Relaxed point defects in Ga4SbAs3 (P-43m)

Each is one defect in a periodic cell, named by the atoms that it adds and removes. Nearby atoms may have rearranged, and its site needn't be the most stable one. Unless it was free, the lattice is the bulk crystal's, which may come from another functional.

One interstitial Fe atom (As36FeGa48Sb12, charge +1, atomic moments summing to 2.9 μB), relaxed in r2SCAN+rVV10:
97
Lattice="5.7645 11.5289 5.7645 5.7645 5.7645 -11.5289 -5.7645 11.5289 -5.7645" pbc="T T T"
Ga 1.437 18.867 -15.74
As 2.879 11.522 -14.402
As 2.875 17.301 -14.414
Ga 4.264 13.011 -13.007
Ga 1.485 15.79 -13.025
Ga 4.259 24.536 -12.999
As 2.879 14.406 -11.523
Sb 0.015 17.285 -11.53
Sb 5.756 17.288 -11.529
As 2.883 20.174 -11.526
Ga 4.258 10.055 -10.057
Ga -1.497 15.812 -10.052
Ga 1.485 13.013 -10.044
Ga 7.252 13.028 -10.038
Ga 4.268 15.806 -10.036
Ga 1.491 18.786 -10.037
Ga 7.247 18.788 -10.044
Ga 4.274 21.572 -10.035
Ga 7.242 24.541 -10.019
As 0.005 14.422 -8.657
As 5.72 8.678 -8.61
As 2.885 11.532 -8.649
As 8.642 11.527 -8.645
As 5.765 14.412 -8.644
As 2.882 17.291 -8.642
As 8.648 17.299 -8.641
As 0.003 20.175 -8.648
As 5.761 20.169 -8.646
As 2.884 23.055 -8.642
As 5.762 25.926 -8.634
Ga 1.505 10.021 -7.284
Ga -1.457 13.046 -7.267
Ga 4.276 13.022 -7.254
Ga 7.256 15.809 -7.257
Ga 4.274 18.785 -7.252
Ga 1.49 21.571 -7.256
Ga 7.247 21.563 -7.256
Ga 4.262 7.237 -7.238
Ga 7.26 10.053 -7.243
Ga 1.496 15.807 -7.248
Ga 4.27 24.54 -7.244
As 2.883 2.883 -5.766
As 2.883 8.646 -5.762
Sb -5.752 11.519 -5.768
Fe -2.931 11.513 -5.756
Sb 0.051 11.523 -5.764
Sb 5.764 11.533 -5.758
As -2.896 14.428 -5.756
As 2.888 14.409 -5.761
As 8.648 14.417 -5.758
Sb -0.009 17.285 -5.771
Sb 5.764 17.285 -5.767
As 2.882 20.174 -5.762
As 8.647 20.166 -5.765
Sb 5.762 23.046 -5.757
Ga 1.49 7.252 -4.289
Ga -1.45 10.006 -4.261
Ga 4.277 10.044 -4.275
Ga 1.506 13.041 -4.254
Ga 7.257 13.023 -4.269
Ga -1.482 15.812 -4.257
Ga 4.279 15.805 -4.274
Ga 10.046 15.791 -4.257
Ga 1.5 18.766 -4.293
Ga 7.258 18.77 -4.286
Ga 4.285 21.552 -4.271
As -0.002 2.892 -2.891
As 2.889 5.771 -2.889
As 0.008 8.625 -2.865
As 2.892 11.528 -2.876
As 0.007 14.415 -2.878
As 5.766 14.407 -2.881
As 2.887 17.289 -2.882
As 8.65 17.285 -2.882
As -0.046 20.131 -2.922
As 5.778 20.162 -2.89
As 2.871 23.046 -2.884
Ga 1.443 21.481 -1.572
Ga 1.481 4.293 -1.519
Ga 4.277 7.265 -1.494
Ga 1.49 10.053 -1.491
Ga -1.48 13.038 -1.491
Ga 4.282 13.026 -1.484
Ga 1.497 15.811 -1.488
Ga 7.249 15.804 -1.495
Ga 4.292 18.781 -1.509
Sb 0.011 5.761 0.002
As 2.878 8.645 -0.003
Sb 5.774 11.528 0.005
As 2.881 14.408 0.002
Sb 0.005 17.288 0.006
Sb 5.762 17.288 -0.001
As 2.872 20.152 -0.009
Ga 4.254 10.061 1.475
Ga 7.246 13.042 1.486
Ga 4.262 15.813 1.484
Ga 4.283 13.039 4.261
